Relaxed crystal structures

Tl4PbTe3 (I4/mcm), relaxed in PBE:
{"group": "I4/mcm", "cell": {"a": 8.992, "c": 13.481}, "sites": [["Tl", "16l", 0.1463, 0.6463, 0.1579], ["Pb", "4c", 0, 0, 0], ["Te", "4a", 0, 0, 0.25], ["Te", "8h", 0.3355, 0.8355, 0]]}

TlAgTe (P63/mmc), relaxed in PBE:
{"group": "P6_3/mmc", "cell": {"a": 4.81, "c": 9.393}, "sites": [["Tl", "2a", 0, 0, 0], ["Ag", "2c", "1/3", "2/3", 0.25], ["Te", "2d", "1/3", "2/3", 0.75]]}

Tl3Ag5Te4 (Pm), relaxed in PBE:
{"group": "Pm", "cell": {"a": 9.382, "b": 4.919, "c": 7.707, "beta": 90.92}, "sites": [["Tl", "1a", 0.987, 0, 0.682], ["Tl", "1b", 0.4899, 0.5, 0.1723], ["Tl", "1b", 0.0053, 0.5, 0.3386], ["Ag", "1a", 0.6758, 0, 0.8284], ["Ag", "1a", 0.1667, 0, 0.102], ["Ag", "1b", 0.2902, 0.5, 0.619], ["Ag", "1b", 0.8146, 0.5, 0.9504], ["Ag", "1a", 0.6033, 0, 0.4453], ["Te", "1a", 0.7916, 0, 0.1729], ["Te", "1b", 0.6022, 0.5, 0.6677], ["Te", "1b", 0.1276, 0.5, 0.9257], ["Te", "1a", 0.2956, 0, 0.4286]]}

TlAg3Te2 (Pm), relaxed in PBE:
{"group": "Pm", "cell": {"a": 9.724, "b": 4.894, "c": 7.64, "beta": 90.63}, "sites": [["Tl", "1a", 0.987, 0, 0.682], ["Ag", "1b", 0.743, 0.5, 0.3507], ["Tl", "1b", 0.0772, 0.5, 0.3541], ["Ag", "1a", 0.693, 0, 0.845], ["Ag", "1a", 0.194, 0, 0.1088], ["Ag", "1b", 0.3292, 0.5, 0.6375], ["Ag", "1b", 0.8521, 0.5, 0.9281], ["Ag", "1a", 0.5761, 0, 0.3316], ["Te", "1a", 0.827, 0, 0.1822], ["Te", "1b", 0.6283, 0.5, 0.6847], ["Te", "1b", 0.1453, 0.5, 0.9286], ["Te", "1a", 0.316, 0, 0.443]]}

Tl2TeS2 (Pnnm), relaxed in PBE:
{"group": "Pnnm", "cell": {"a": 9.861, "b": 7.637, "c": 3.867}, "sites": [["Te", "2a", 0, 0, 0], ["S", "4g", -0.0263, 0.2488, 0.5], ["Tl", "4g", 0.3127, -0.0511, 0.5]]}

TlTeS2 (C2/m), relaxed in PBE:
{"group": "C2/m", "cell": {"a": 13.695, "b": 3.872, "c": 8.297, "beta": 97.26}, "sites": [["Te", "2a", 0, 0, 0], ["Te", "2d", 0, 0.5, 0.5], ["S", "4i", 0.0759, 0, 0.325], ["S", "4i", 0.6296, 0, 0.9575], ["Tl", "4i", 0.2272, 0, 0.7223]]}

TlTeS2 (C2), relaxed in PBE:
{"group": "C2", "cell": {"a": 13.413, "b": 4.101, "c": 8.365, "beta": 97.37}, "sites": [["Tl", "4c", 0.2244, 0, 0.2184], ["Te", "2a", 0, 0.4504, 0], ["Te", "2b", 0, 0.1177, 0.5], ["S", "4c", 0.0761, 0.0558, 0.8255], ["S", "4c", 0.1349, 0.4814, 0.457]]}

TlAgTe2 (I-4m2), relaxed in PBE:
{"group": "I-4m2", "cell": {"a": 4.88, "c": 11.292}, "sites": [["Tl", "2a", 0, 0, 0], ["Ag", "2c", 0, 0.5, 0.25], ["Te", "4e", 0, 0, 0.3751]]}
